Relaxed point defects in CrTa11Ge24 (C222)

Each is one defect in a periodic cell, named by the atoms that it adds and removes. Nearby atoms may have rearranged, and its site needn't be the most stable one. Unless it was free, the lattice is the bulk crystal's, which may come from another functional.

Ta in place of one Cr atom (CrGe48Ta23, net moment 1.3 μB), relaxed in PBEsol:
72
Lattice="4.941 8.5581 0 4.941 -8.5581 0 0 0 -13.4627" pbc="T T T"
Ge 4.967 -7.165 -13.453
Ge 7.415 -2.873 -13.461
Ge 2.474 -2.845 -13.461
Ge 4.922 -1.39 -13.454
Ta 4.945 4.281 -13.456
Ge 1.26 -0.678 -11.269
Ge 3.688 0.683 -11.268
Ta 6.171 -6.408 -11.211
Ge 3.692 -4.982 -11.222
Ge 6.198 -3.572 -11.222
Ta 3.718 -2.146 -11.211
Ge 6.161 -0.699 -11.215
Ge 8.668 0.703 -11.215
Ta 6.159 2.137 -11.227
Ge 3.691 3.57 -11.222
Ge 6.198 4.992 -11.222
Ta 3.73 6.425 -11.227
Ta 3.709 -6.416 -8.974
Ge 6.198 -4.98 -8.971
Ge 3.69 -3.575 -8.971
Ta 1.241 -2.131 -8.983
Ta 6.18 -2.138 -8.974
Ge 3.73 -0.694 -8.979
Ge 8.675 -0.702 -8.976
Ge 1.217 0.698 -8.979
Ge 6.154 0.706 -8.976
Ta 3.706 2.135 -8.983
Ge 6.198 3.576 -8.978
Ge 3.69 4.986 -8.978
Ge 4.948 -7.149 -6.732
Ta 4.945 -4.277 -6.728
Ge 2.474 -2.868 -6.73
Ge 7.415 -2.871 -6.73
Ge 4.941 -1.405 -6.731
Ta 2.474 0.002 -6.73
Ta 7.415 0.002 -6.73
Ge 4.941 1.409 -6.729
Ge 2.474 2.872 -6.73
Ge 7.415 2.875 -6.73
Ta 4.944 4.281 -6.733
Ge 4.948 7.153 -6.729
Ge 3.69 -4.982 -4.482
Ge 6.198 -3.572 -4.482
Ta 3.706 -2.131 -4.477
Ge 1.218 -0.694 -4.481
Ge 6.155 -0.702 -4.484
Ge 3.73 0.698 -4.482
Ge 8.676 0.706 -4.485
Ta 1.241 2.135 -4.477
Ta 6.18 2.142 -4.486
Ge 3.691 3.579 -4.489
Ge 6.198 4.983 -4.49
Ta 3.709 6.42 -4.486
Ta 3.73 -6.421 -2.233
Ge 6.198 -4.988 -2.238
Ge 3.691 -3.566 -2.238
Ta 6.159 -2.133 -2.233
Ge 3.688 -0.678 -2.192
Ge 8.668 -0.699 -2.245
Ge 1.259 0.682 -2.191
Ge 6.162 0.703 -2.245
Ta 3.719 2.15 -2.249
Ge 6.198 3.576 -2.238
Ge 3.691 4.986 -2.238
Ta 6.171 6.412 -2.249
Ta 4.945 -4.277 -0.005
Cr 2.474 0.002 0.001
Ta 7.415 0.002 0.001
Ge 4.922 1.393 -0.007
Ge 2.474 2.848 0.001
Ge 7.415 2.876 0.001
Ge 4.967 7.168 -0.007

One Cr vacancy (CrGe48Ta22), relaxed in PBEsol:
71
Lattice="4.941 8.5581 0 4.941 -8.5581 0 0 0 -13.4627" pbc="T T T"
Ge 4.911 -1.4 -13.454
Ge 7.413 2.864 -13.454
Ge 4.961 -7.164 -13.443
Cr 2.483 -0.028 -13.442
Ta 4.942 4.282 -13.436
Ge 1.224 -0.679 -11.303
Ge 3.679 0.678 -11.279
Ta 6.165 -6.402 -11.209
Ge 3.679 -4.97 -11.226
Ge 6.192 -3.573 -11.227
Ta 3.718 -2.151 -11.209
Ge 6.157 -0.695 -11.222
Ge 8.673 0.687 -11.217
Ta 6.152 2.134 -11.224
Ge 3.69 3.569 -11.222
Ge 6.22 5.001 -11.239
Ta 3.724 6.427 -11.227
Ta 3.706 -6.416 -8.976
Ge 6.199 -4.98 -8.972
Ge 3.683 -3.57 -8.964
Ta 1.241 -2.128 -8.992
Ta 6.176 -2.139 -8.979
Ge 3.724 -0.693 -8.983
Ge 8.678 -0.709 -8.97
Ge 1.218 0.691 -8.988
Ge 6.149 0.703 -8.98
Ta 3.703 2.131 -8.989
Ge 6.195 3.584 -8.988
Ge 3.688 4.984 -8.981
Ge 4.952 -7.166 -6.732
Ta 4.942 -4.285 -6.733
Ge 2.452 -2.886 -6.717
Ge 7.41 -2.873 -6.739
Ge 4.934 -1.41 -6.737
Ta 2.466 -0.004 -6.729
Ta 7.409 0.001 -6.737
Ge 4.938 1.408 -6.73
Ge 2.47 2.865 -6.728
Ge 7.404 2.886 -6.729
Ta 4.943 4.282 -6.737
Ge 4.962 7.165 -6.718
Ge 3.69 -4.988 -4.487
Ge 6.191 -3.587 -4.474
Ta 3.713 -2.135 -4.498
Ta 8.629 -2.142 -4.513
Ge 6.155 -0.696 -4.476
Ge 3.719 0.69 -4.486
Ge 8.667 0.71 -4.49
Ta 1.246 2.109 -4.472
Ta 6.163 2.163 -4.481
Ge 3.694 3.582 -4.489
Ge 1.254 -0.807 -4.383
Ge 6.15 5.094 -4.402
Ge 8.724 -0.721 -2.254
Ta 3.711 2.139 -2.258
Ta 3.726 -6.421 -2.229
Ge 6.2 -4.991 -2.238
Ge 3.636 -3.545 -2.242
Ta 6.162 -2.137 -2.226
Ge 3.656 -0.697 -2.189
Ge 1.248 0.625 -2.167
Ge 6.156 0.698 -2.245
Ge 6.206 3.627 -2.232
Ge 3.718 4.999 -2.242
Ge 2.403 -2.725 -0.083
Ge 5.029 7.074 -0.099
Ta 4.931 -4.263 -0.01
Ge 7.419 -2.875 0
Ta 7.424 -0.014 -0.004
Ge 4.924 1.388 -0.015
Ge 2.467 2.847 -0.007
